Relaxed surfaces of CuAlFe4S8 (P-4)

Miller indices refer to the conventional cell with roughly a = 5.2 Å, c = 10.1 Å. A slab's termination, or an adsorbate's site, needn't be the most stable one. Unless it was free, the lattice is the bulk crystal's, which may come from another functional.

A (001) slab (1 Al, 1 Cu, 4 Fe and 8 S atoms), relaxed in r2SCAN with the first 7 atoms held:
14
Lattice="5.2363 0 0 0 5.2363 0 0 0 23.101" pbc="T T F"
Cu 0 0 9.565
Fe 2.618 2.618 9.565
S 1.35 1.31 10.853
S 3.886 3.927 10.853
Fe 2.618 0 12.061
S 3.938 1.314 13.41
S 1.298 3.922 13.41
S 3.933 1.4 8.285
S 1.303 3.836 8.285
Fe 0 2.618 9.53
Fe 0 0 14.795
Al 2.618 2.618 14.804
S 1.231 1.355 16.024
S 4.005 3.881 16.024

A (103) slab (4 Al, 4 Cu, 16 Fe and 32 S atoms, net moment 2 μB), relaxed in r2SCAN with the first 18 atoms held:
56
Lattice="5.2363 0 0 0 18.7903 0 0 0 25.4953" pbc="T T F"
S 1.31 5.236 10.974
S 3.938 14.682 10.967
S 1.314 8.853 11.658
S 3.886 18.269 11.671
Cu 0 1.28 12.029
Al 2.618 10.675 12.029
S 3.927 3.116 12.365
S 1.298 12.485 12.409
Fe 0 4.838 12.679
Fe 2.618 14.324 12.817
S 3.922 6.682 13.083
S 1.35 16.081 13.107
Fe 0 8.487 13.466
Fe 2.618 17.882 13.466
S 1.31 0.858 13.847
S 3.938 10.304 13.84
S 1.314 4.475 14.531
S 3.886 13.892 14.544
S 1.31 6.116 7.336
S 3.87 16.027 7.753
S 1.13 9.879 8.014
S 3.676 18.132 8.098
Fe 2.096 7.991 8.158
S 1.19 13.278 8.635
S 3.812 3.833 8.775
Fe 2.591 5.607 9.042
Cu 5.191 5.636 9.113
Al 2.41 14.986 9.206
S 3.817 7.517 9.499
Fe 0.005 9.302 9.774
Fe 4.358 16.845 9.933
S 1.298 16.777 9.963
Fe 2.483 18.655 9.956
S 1.293 1.667 10.168
S 3.899 11.099 10.197
Fe 0.072 12.862 10.493
Fe 2.621 3.396 10.609
Cu 0.043 15.782 14.918
Al 2.684 6.236 14.988
S 3.901 17.526 15.242
S 1.282 8.058 15.257
Fe 0.016 0.443 15.642
Fe 2.61 9.825 15.714
S 3.981 2.347 15.883
S 1.285 11.73 15.999
Fe 2.577 13.535 16.346
Fe 5.201 4.233 16.421
Fe 5.222 13.557 16.412
S 3.899 5.955 16.789
S 1.28 15.253 16.776
Al 2.173 2.086 17.174
Cu 4.693 11.22 17.267
S 1.315 0.114 17.416
S 3.773 9.295 17.431
S 1.318 3.835 18.125
S 3.875 13.143 18.071

A (113) slab (5 Al, 5 Cu, 20 Fe and 40 S atoms), relaxed in r2SCAN with the first 24 atoms held:
70
Lattice="7.4052 0 0 3.7026 15.1557 0 0 0 26.4389" pbc="T T F"
Fe 1.851 4.642 11.122
S 3.714 10.053 11.516
S 7.394 10.06 11.51
Fe 3.703 7.808 11.812
Al 7.405 7.808 11.812
S 9.286 13.132 12.147
S 5.524 13.174 12.108
Fe 9.256 10.975 12.502
S 3.731 1.128 12.736
S 7.376 1.085 12.776
Fe 3.703 14.029 13.072
Cu 7.405 14.029 13.072
S 1.847 4.195 13.378
S 5.558 4.211 13.363
Fe 5.554 1.928 13.641
S 3.692 7.346 14.029
S 7.416 7.34 14.035
Al 3.703 5.095 14.331
Fe 7.405 5.095 14.331
S 9.227 10.46 14.627
S 5.583 10.418 14.666
Fe 5.554 8.261 15.021
S 7.376 13.527 15.295
S 3.731 13.57 15.255
S 1.793 3.849 6.854
S 5.592 3.562 7.09
S 7.375 6.582 7.749
S 3.725 6.679 7.717
Cu 3.631 4.483 7.819
Fe 7.454 4.452 7.878
S 5.558 9.634 8.319
S 9.271 9.675 8.276
Fe 5.544 7.391 8.577
S 3.75 12.769 8.967
S 7.359 12.692 9.058
Fe 5.554 2.946 9.182
Fe 7.461 10.517 9.221
Al 3.654 10.569 9.215
S 5.508 0.787 9.5
S 1.896 0.6 9.584
Fe 5.573 13.534 9.898
S 7.486 3.794 10.077
S 3.652 3.723 10.168
Fe 3.674 1.477 10.535
Cu 7.439 1.474 10.531
S 1.859 6.899 10.852
S 5.543 6.914 10.871
Fe 7.377 11.332 15.537
Cu 3.724 11.316 15.608
S 1.86 1.524 15.869
S 5.547 1.511 15.908
Fe 5.546 14.409 16.181
S 7.304 4.637 16.553
S 3.767 4.696 16.558
Fe 3.701 2.441 16.861
Al 7.415 2.372 16.957
Fe 1.81 5.697 16.966
Fe 3.514 8.935 16.957
S 5.415 7.785 17.178
Cu 7.339 8.844 17.427
Fe 9.279 12.159 17.404
S 7.419 11.027 17.726
S 9.225 7.76 17.753
S 3.644 10.928 17.878
S 5.631 13.903 18.443
Al 7.475 15.115 18.663
Fe 0.07 0.018 18.803
S 9.285 13.868 18.933
S 3.765 2.068 19.047
S 7.405 2.148 19.139
